Relaxed structures from a DFT study of Fe on Si's site at the Frank partial of interstitial type in Si (Fd-3m)

They can include metastable forms and reference structures, such as a clean host or a free molecule. Learned potentials proposed many of the starting structures, and made any amorphous part.

The defect in the dipole's cell (FeSi623, net moment 2 μB), relaxed in r2SCAN:
624
Lattice="20.0514 -20.3168 -0.0005 20.2121 20.3168 -0.0013 0 0 15.3992" pbc="T T T"
Si 25.356 -12.396 0.018
Si 18.655 -9.755 0.02
Si 14.123 -9.155 0.009
Si 20.905 -9.006 0.036
Si 14.142 -6.765 0.044
Si 32.285 -3.868 -0.001
Si 25.572 6.794 0.033
Si 18.8 9.018 0.035
Si 25.584 9.186 -0.001
Si 21.048 9.77 0.014
Si 14.332 12.395 0.021
Si 25.375 -10.053 0.051
Si 27.661 -9.528 0.09
Si 27.66 -7.146 0.098
Si 20.939 -6.653 0.07
Si 29.923 -6.564 0.1
Si 23.221 -5.965 0.084
Si 16.378 -5.894 0.065
Si 29.964 -4.167 0.128
Si 23.283 -3.585 0.114
Si 16.395 -3.515 0.112
Si 25.586 -2.892 0.127
Si 11.803 -2.811 0.12
Si 18.677 -2.736 0.116
Si 21.056 2.75 0.111
Si 27.934 2.891 0.108
Si 23.335 3.53 0.097
Si 16.459 3.6 0.129
Si 23.34 5.912 0.055
Si 16.499 5.976 0.092
Si 9.776 6.555 0.125
Si 18.779 6.667 0.07
Si 12.042 7.135 0.11
Si 12.038 9.516 0.091
Si 14.322 10.051 0.054
Si 25.703 -0.47 0.183
Si 18.734 -0.365 0.177
Si 21.016 0.377 0.168
Si 14.17 2.891 0.16
Si 9.755 4.158 0.173
Si 28.008 0.406 0.319
Si 14.181 0.471 0.273
Si 11.915 -0.296 0.426
Si 8.285 -1.337 1.476
Si 31.42 1.464 1.465
Si 5.996 -1.135 1.604
Si 33.667 -1.115 1.677
Si 5.937 1.126 1.663
Si 33.676 1.158 1.675
Si 3.825 1.954 1.749
Si 37.77 1.978 1.746
Si 22.059 18.351 1.742
Si 19.71 -19.146 1.763
Si 6.381 -4.762 1.844
Si 8.501 -3.631 1.843
Si 35.787 -1.947 1.758
Si 22.121 16.009 1.84
Si 19.907 19.158 1.763
Si 24.11 -16.063 1.876
Si 17.549 -15.995 1.851
Si 19.745 -15.205 1.865
Si 26.44 -13.255 1.942
Si 13.099 -13.17 1.883
Si 19.751 -12.873 1.904
Si 15.278 -12.21 1.899
Si 21.987 -12.146 1.921
Si 15.285 -9.857 1.931
Si 10.813 -9.563 1.898
Si 17.513 -9.007 1.948
Si 10.86 -7.185 1.893
Si 33.333 -4.753 1.917
Si 35.623 -4.252 1.881
Si 31.227 3.73 1.885
Si 6.356 4.736 1.901
Si 33.33 4.83 1.861
Si 28.847 7.232 1.895
Si 22.198 9.031 1.941
Si 28.891 9.609 1.897
Si 24.425 9.893 1.922
Si 17.702 12.152 1.92
Si 24.43 12.25 1.888
Si 19.936 12.882 1.899
Si 26.613 13.229 1.869
Si 19.928 15.214 1.86
Si 28.741 -10.447 2.02
Si 22.014 -9.809 1.958
Si 24.29 -9.184 1.977
Si 31 -7.499 2.018
Si 24.32 -6.82 2.007
Si 17.534 -6.646 1.985
Si 26.601 -6.207 2.026
Si 12.984 -6.026 1.973
Si 19.798 -5.874 1.998
Si 12.974 -3.591 2.035
Si 19.839 -3.51 2.033
Si 22.134 -2.782 2.04
Si 15.237 -2.735 2.044
Si 24.505 2.751 2.021
Si 19.897 3.528 2.032
Si 26.749 3.637 2.019
Si 19.924 5.892 1.996
Si 26.73 6.069 1.966
Si 13.109 6.201 2.039
Si 22.186 6.668 1.976
Si 15.39 6.821 2.014
Si 8.694 7.49 2.035
Si 15.41 9.185 1.981
Si 17.685 9.816 1.957
Si 10.956 10.438 2.017
Si 13.254 13.244 1.953
Si 26.658 -3.802 2.051
Si 28.941 -3.174 2.092
Si 22.205 -0.406 2.072
Si 24.506 0.348 2.087
Si 17.588 0.42 2.108
Si 17.607 2.796 2.055
Si 10.79 3.152 2.133
Si 13.072 3.794 2.076
Si 15.316 -0.34 2.169
Si 28.977 -0.745 2.307
Si 10.87 0.714 2.428
Si 8.811 -0.067 3.34
Si 30.94 0.142 3.329
Si 5.014 -1.924 3.552
Si 32.547 -1.571 3.64
Si 7.133 1.595 3.586
Si 34.658 1.951 3.602
Si 20.73 -18.344 3.694
Si 2.856 -1.159 3.658
Si 36.804 -1.143 3.68
Si 2.82 1.155 3.674
Si 36.803 1.172 3.684
Si 18.896 18.353 3.693
Si 20.821 -16.002 3.786
Si 23.04 -15.266 3.804
Si 16.469 -15.22 3.786
Si 23.076 -12.951 3.844
Si 16.435 -12.898 3.821
Si 18.647 -12.094 3.834
Si 11.961 -10.217 3.826
Si 9.709 -6.533 3.808
Si 5.175 -4.213 3.761
Si 9.726 -4.143 3.792
Si 32.259 -3.867 3.828
Si 7.438 3.878 3.823
Si 29.977 4.207 3.807
Si 34.515 4.245 3.777
Si 29.991 6.588 3.816
Si 32.129 7.738 3.809
Si 27.742 10.261 3.822
Si 21.049 12.111 3.827
Si 27.784 12.625 3.801
Si 23.26 12.923 3.81
Si 16.613 12.953 3.844
Si 23.219 15.245 3.771
Si 16.641 15.268 3.807
Si 18.855 16.01 3.783
Si 25.356 -12.395 3.868
Si 25.375 -10.051 3.901
Si 18.656 -9.753 3.87
Si 27.661 -9.525 3.941
Si 14.124 -9.155 3.859
Si 20.905 -9.006 3.886
Si 14.143 -6.764 3.894
Si 20.935 -6.655 3.92
Si 23.216 -5.968 3.934
Si 16.38 -5.893 3.914
Si 27.927 2.845 3.94
Si 23.336 3.528 3.94
Si 23.34 5.911 3.902
Si 16.5 5.976 3.941
Si 18.779 6.667 3.919
Si 25.569 6.799 3.885
Si 18.8 9.018 3.884
Si 25.582 9.19 3.852
Si 12.038 9.517 3.94
Si 21.048 9.77 3.864
Si 14.324 10.045 3.907
Si 14.337 12.386 3.875
Si 27.663 -7.142 3.951
Si 29.929 -6.567 3.961
Si 29.95 -4.171 3.999
Si 23.271 -3.591 3.964
Si 16.397 -3.514 3.96
Si 25.562 -2.886 3.979
Si 11.803 -2.811 3.97
Si 18.68 -2.736 3.961
Si 18.747 -0.364 4.015
Si 21.038 0.377 3.996
Si 21.057 2.75 3.957
Si 14.17 2.89 4.008
Si 16.459 3.6 3.977
Si 9.754 4.157 4.024
Si 9.775 6.554 3.975
Si 12.041 7.135 3.96
Si 25.597 -0.462 4.058
Si 14.18 0.47 4.12
Si 27.876 0.313 4.16
Si 11.915 -0.297 4.274
Si 8.278 -1.337 5.328
Si 31.385 1.37 5.351
Si 5.988 -1.135 5.458
Si 5.927 1.126 5.517
Si 33.671 1.162 5.502
Si 19.733 -19.147 5.627
Si 35.835 -1.947 5.62
Si 33.732 -1.102 5.573
Si 3.811 1.952 5.607
Si 37.802 1.982 5.618
Si 22.061 18.35 5.594
Si 19.909 19.158 5.618
Si 24.107 -16.065 5.728
Si 17.557 -15.992 5.706
Si 19.751 -15.203 5.719
Si 13.085 -13.195 5.731
Si 15.268 -12.224 5.749
Si 10.813 -9.564 5.75
Si 10.86 -7.186 5.743
Si 6.38 -4.762 5.697
Si 35.624 -4.249 5.729
Si 8.499 -3.631 5.694
Si 31.196 3.669 5.705
Si 33.312 4.797 5.709
Si 28.841 7.232 5.747
Si 28.889 9.608 5.748
Si 24.428 12.253 5.74
Si 19.937 12.882 5.75
Si 26.612 13.229 5.722
Si 19.931 15.214 5.713
Si 22.123 16.009 5.692
Si 26.438 -13.256 5.793
Si 19.754 -12.871 5.756
Si 21.989 -12.145 5.772
Si 15.279 -9.867 5.782
Si 22.014 -9.809 5.808
Si 24.29 -9.184 5.827
Si 17.508 -9.014 5.798
Si 17.528 -6.652 5.835
Si 12.984 -6.027 5.823
Si 19.792 -5.879 5.848
Si 33.33 -4.735 5.754
Si 6.354 4.736 5.751
Si 19.923 5.891 5.845
Si 26.728 6.053 5.809
Si 22.185 6.668 5.824
Si 22.198 9.031 5.791
Si 15.412 9.181 5.833
Si 17.687 9.814 5.808
Si 24.423 9.896 5.774
Si 17.704 12.15 5.772
Si 13.254 13.254 5.796
Si 28.742 -10.447 5.87
Si 31.004 -7.503 5.874
Si 24.316 -6.82 5.857
Si 26.596 -6.204 5.877
Si 26.638 -3.796 5.902
Si 12.975 -3.592 5.884
Si 19.83 -3.515 5.883
Si 28.916 -3.153 5.947
Si 22.121 -2.787 5.891
Si 15.238 -2.735 5.892
Si 22.164 -0.41 5.934
Si 17.591 0.42 5.949
Si 24.489 2.749 5.873
Si 17.607 2.796 5.903
Si 19.896 3.526 5.879
Si 26.746 3.612 5.858
Si 13.073 3.793 5.925
Si 13.11 6.2 5.888
Si 15.392 6.819 5.865
Si 8.693 7.49 5.885
Si 10.958 10.435 5.869
Si 15.319 -0.341 6.013
Si 24.439 0.351 5.961
Si 10.792 3.151 5.982
Si 28.843 -0.708 6.199
Si 10.874 0.713 6.277
Si 8.816 -0.067 7.187
Si 30.856 0.081 7.201
Si 5.005 -1.922 7.406
Si 7.139 1.595 7.431
Si 32.524 -1.581 7.484
Si 2.844 -1.159 7.518
Si 2.809 1.155 7.54
Si 36.784 1.173 7.53
Si 34.633 1.947 7.455
Si 20.717 -18.347 7.571
Si 20.818 -16.004 7.642
Si 16.463 -15.226 7.637
Si 5.173 -4.211 7.612
Si 9.728 -4.144 7.641
Si 36.82 -1.141 7.55
Si 29.968 4.178 7.646
Si 34.505 4.24 7.63
Si 23.217 15.246 7.625
Si 18.853 16.011 7.634
Si 18.906 18.354 7.556
Si 23.038 -15.267 7.656
Si 23.073 -12.953 7.695
Si 16.43 -12.904 7.671
Si 25.354 -12.397 7.718
Si 18.643 -12.098 7.684
Si 11.959 -10.226 7.676
Si 18.652 -9.758 7.72
Si 14.121 -9.161 7.709
Si 20.901 -9.01 7.736
Si 14.14 -6.769 7.744
Si 9.71 -6.534 7.658
Si 32.251 -3.875 7.674
Si 7.439 3.879 7.671
Si 29.99 6.568 7.659
Si 25.568 6.793 7.731
Si 32.126 7.726 7.659
Si 18.8 9.017 7.736
Si 25.583 9.186 7.699
Si 21.048 9.769 7.715
Si 27.743 10.256 7.675
Si 21.048 12.111 7.679
Si 14.336 12.394 7.721
Si 27.786 12.621 7.652
Si 23.258 12.925 7.662
Si 16.614 12.955 7.695
Si 16.639 15.27 7.657
Si 25.373 -10.054 7.751
Si 27.659 -9.527 7.79
Si 27.657 -7.144 7.799
Si 20.929 -6.659 7.77
Si 29.922 -6.564 7.808
Si 23.208 -5.973 7.784
Si 16.376 -5.897 7.764
Si 29.938 -4.166 7.843
Si 23.255 -3.596 7.816
Si 16.393 -3.517 7.81
Si 25.541 -2.889 7.833
Si 11.805 -2.812 7.82
Si 18.673 -2.739 7.813
Si 21.048 2.749 7.807
Si 27.902 2.832 7.796
Si 23.325 3.53 7.791
Si 16.461 3.598 7.828
Si 23.336 5.912 7.753
Si 16.501 5.973 7.792
Si 9.777 6.554 7.824
Si 18.78 6.665 7.769
Si 12.043 7.132 7.809
Si 12.041 9.513 7.789
Si 14.324 10.05 7.754
Si 25.536 -0.465 7.925
Si 18.726 -0.367 7.868
Si 21.003 0.376 7.851
Si 14.172 2.89 7.858
Si 9.755 4.157 7.873
Si 14.186 0.47 7.969
Si 11.92 -0.297 8.124
Si 27.793 0.306 8.051
Si 8.284 -1.337 9.174
Si 31.358 1.356 9.193
Si 5.995 -1.135 9.304
Si 33.698 -1.106 9.43
Si 5.941 1.126 9.364
Si 33.64 1.156 9.357
Si 19.681 -19.146 9.494
Si 6.38 -4.761 9.545
Si 8.501 -3.631 9.543
Si 35.808 -1.941 9.475
Si 3.829 1.954 9.454
Si 37.73 1.971 9.499
Si 31.186 3.654 9.548
Si 22.118 16.011 9.544
Si 22.046 18.353 9.457
Si 19.89 19.159 9.491
Si 24.11 -16.064 9.577
Si 17.541 -16.001 9.562
Si 19.74 -15.21 9.57
Si 26.44 -13.256 9.642
Si 13.081 -13.205 9.583
Si 19.746 -12.877 9.607
Si 15.263 -12.23 9.599
Si 21.982 -12.15 9.623
Si 15.276 -9.872 9.632
Si 10.812 -9.571 9.599
Si 17.504 -9.018 9.649
Si 10.86 -7.191 9.592
Si 33.328 -4.735 9.603
Si 35.619 -4.247 9.578
Si 6.356 4.736 9.6
Si 33.302 4.784 9.563
Si 28.848 7.208 9.599
Si 22.198 9.03 9.642
Si 28.892 9.592 9.598
Si 24.424 9.892 9.621
Si 17.701 12.153 9.624
Si 24.429 12.25 9.588
Si 19.934 12.884 9.602
Si 26.611 13.23 9.57
Si 13.252 13.254 9.645
Si 19.926 15.216 9.565
Si 28.741 -10.449 9.718
Si 22.009 -9.814 9.658
Si 24.285 -9.189 9.677
Si 31.004 -7.508 9.715
Si 24.31 -6.826 9.706
Si 17.525 -6.656 9.685
Si 26.59 -6.211 9.726
Si 12.983 -6.03 9.673
Si 19.787 -5.883 9.698
Si 26.628 -3.804 9.748
Si 12.974 -3.593 9.735
Si 19.823 -3.519 9.735
Si 22.111 -2.791 9.744
Si 15.238 -2.736 9.744
Si 24.473 2.749 9.724
Si 19.896 3.526 9.733
Si 26.728 3.617 9.708
Si 19.923 5.89 9.697
Si 26.723 6.053 9.659
Si 13.111 6.2 9.738
Si 22.185 6.667 9.677
Si 15.392 6.82 9.713
Si 8.693 7.489 9.734
Si 15.411 9.184 9.681
Si 17.685 9.816 9.658
Si 10.958 10.431 9.714
Si 28.903 -3.16 9.793
Si 22.127 -0.413 9.787
Si 17.59 0.419 9.809
Si 24.384 0.351 9.814
Si 17.607 2.795 9.756
Si 10.792 3.151 9.832
Si 13.074 3.793 9.775
Si 15.318 -0.341 9.868
Si 28.823 -0.716 10.039
Si 10.876 0.713 10.125
Si 8.819 -0.069 11.036
Si 30.811 0.104 11.071
Si 5.017 -1.924 11.252
Si 32.481 -1.569 11.347
Si 7.144 1.595 11.283
Si 20.733 -18.345 11.402
Si 2.86 -1.158 11.362
Si 36.753 -1.146 11.43
Si 2.822 1.155 11.377
Si 36.68 1.168 11.417
Si 34.488 1.906 11.381
Si 18.857 18.359 11.421
Si 20.821 -16.003 11.489
Si 23.039 -15.266 11.505
Si 16.441 -15.241 11.489
Si 23.074 -12.953 11.544
Si 16.418 -12.916 11.523
Si 18.633 -12.106 11.535
Si 11.96 -10.228 11.525
Si 9.709 -6.534 11.506
Si 5.175 -4.213 11.461
Si 9.728 -4.144 11.49
Si 32.251 -3.871 11.522
Si 7.441 3.879 11.521
Si 29.978 4.143 11.506
Si 34.48 4.213 11.491
Si 30.001 6.546 11.516
Si 32.124 7.722 11.51
Si 25.583 9.186 11.549
Si 27.742 10.257 11.518
Si 21.048 12.111 11.528
Si 27.785 12.622 11.498
Si 23.26 12.922 11.509
Si 16.608 12.96 11.547
Si 23.218 15.244 11.472
Si 16.631 15.276 11.51
Si 18.845 16.014 11.486
Si 25.355 -12.398 11.567
Si 25.373 -10.055 11.6
Si 18.647 -9.764 11.57
Si 27.658 -9.531 11.639
Si 14.121 -9.162 11.56
Si 20.897 -9.015 11.586
Si 27.658 -7.15 11.645
Si 14.141 -6.77 11.595
Si 20.926 -6.664 11.62
Si 29.924 -6.581 11.649
Si 23.205 -5.978 11.634
Si 16.377 -5.897 11.615
Si 27.891 2.831 11.636
Si 23.338 5.912 11.606
Si 16.5 5.975 11.641
Si 18.779 6.666 11.619
Si 25.569 6.794 11.583
Si 18.8 9.017 11.585
Si 12.039 9.515 11.639
Si 21.048 9.769 11.564
Si 14.323 10.05 11.603
Si 14.332 12.394 11.572
Si 29.944 -4.191 11.671
Si 23.252 -3.603 11.666
Si 16.393 -3.517 11.662
Si 25.537 -2.901 11.682
Si 11.804 -2.811 11.669
Si 18.675 -2.738 11.667
Si 18.732 -0.366 11.729
Si 21.013 0.376 11.722
Si 21.051 2.749 11.663
Si 14.171 2.891 11.709
Si 23.33 3.53 11.65
Si 16.46 3.599 11.679
Si 9.756 4.158 11.722
Si 9.777 6.554 11.674
Si 12.042 7.134 11.659
Si 25.489 -0.481 11.755
Si 27.715 0.312 11.837
Si 14.183 0.471 11.821
Si 11.918 -0.296 11.974
Si 8.287 -1.338 13.025
Si 5.998 -1.135 13.154
Si 5.94 1.126 13.213
Si 19.711 -19.149 13.318
Si 33.408 1.136 13.288
Si 31.045 1.18 13.262
Si 3.827 1.954 13.3
Si 37.771 1.974 13.308
Si 22.061 18.349 13.294
Si 19.91 19.157 13.321
Si 24.111 -16.064 13.426
Si 17.548 -15.999 13.404
Si 19.744 -15.206 13.416
Si 13.068 -13.221 13.435
Si 15.253 -12.237 13.45
Si 10.813 -9.565 13.446
Si 10.859 -7.187 13.441
Si 6.381 -4.763 13.394
Si 35.607 -4.241 13.43
Si 8.501 -3.632 13.392
Si 35.7 -1.926 13.352
Si 33.547 -1.127 13.368
Si 31.156 3.562 13.425
Si 6.356 4.736 13.45
Si 33.267 4.76 13.413
Si 28.85 7.223 13.439
Si 28.891 9.601 13.441
Si 24.429 12.25 13.438
Si 19.935 12.883 13.449
Si 26.613 13.228 13.418
Si 19.926 15.215 13.411
Si 22.12 16.008 13.391
Si 26.439 -13.256 13.491
Si 19.75 -12.874 13.454
Si 21.985 -12.146 13.471
Si 15.273 -9.876 13.482
Si 22.013 -9.811 13.507
Si 24.29 -9.185 13.527
Si 17.503 -9.019 13.498
Si 17.527 -6.655 13.536
Si 12.983 -6.027 13.522
Si 19.791 -5.881 13.549
Si 33.32 -4.736 13.458
Si 19.923 5.891 13.547
Si 26.732 6.058 13.508
Si 22.185 6.668 13.528
Si 22.198 9.031 13.492
Si 15.41 9.185 13.53
Si 17.685 9.815 13.507
Si 24.425 9.893 13.472
Si 17.701 12.152 13.471
Si 13.246 13.255 13.495
Si 28.74 -10.449 13.568
Si 30.999 -7.508 13.569
Si 24.318 -6.821 13.554
Si 26.601 -6.21 13.573
Si 26.655 -3.802 13.592
Si 12.973 -3.592 13.584
Si 19.831 -3.516 13.587
Si 28.942 -3.161 13.605
Si 22.123 -2.787 13.598
Si 15.237 -2.735 13.594
Si 24.495 2.749 13.579
Si 17.606 2.796 13.606
Si 19.896 3.527 13.585
Si 26.749 3.622 13.564
Si 13.073 3.794 13.625
Si 13.11 6.201 13.588
Si 15.391 6.821 13.563
Si 8.693 7.489 13.584
Si 10.956 10.432 13.566
Si 28.903 -0.699 13.667
Si 22.167 -0.41 13.656
Si 15.315 -0.341 13.719
Si 24.446 0.349 13.691
Si 17.586 0.42 13.661
Si 10.792 3.152 13.682
Si 10.875 0.715 13.976
Si 8.818 -0.068 14.887
Si 5.016 -1.924 15.101
Si 7.142 1.595 15.132
Si 34.582 1.932 15.135
Si 20.732 -18.344 15.244
Si 2.858 -1.159 15.207
Si 36.793 -1.148 15.236
Fe 30.39 0.033 15.249
Si 2.821 1.154 15.223
Si 36.747 1.168 15.211
Si 18.887 18.353 15.244
Si 20.821 -16.002 15.336
Si 16.453 -15.229 15.331
Si 5.175 -4.213 15.31
Si 9.727 -4.144 15.341
Si 32.252 -1.547 15.273
Si 34.495 4.23 15.321
Si 27.786 12.621 15.348
Si 23.219 15.244 15.321
Si 18.848 16.01 15.331
Si 23.04 -15.265 15.353
Si 23.075 -12.951 15.393
Si 16.428 -12.905 15.368
Si 18.642 -12.097 15.382
Si 11.962 -10.216 15.374
Si 9.71 -6.534 15.356
Si 7.44 3.879 15.371
Si 29.996 4.209 15.365
Si 30 6.588 15.361
Si 32.129 7.74 15.36
Si 27.744 10.257 15.368
Si 21.049 12.111 15.377
Si 23.26 12.922 15.359
Si 16.61 12.956 15.392
Si 16.632 15.272 15.353
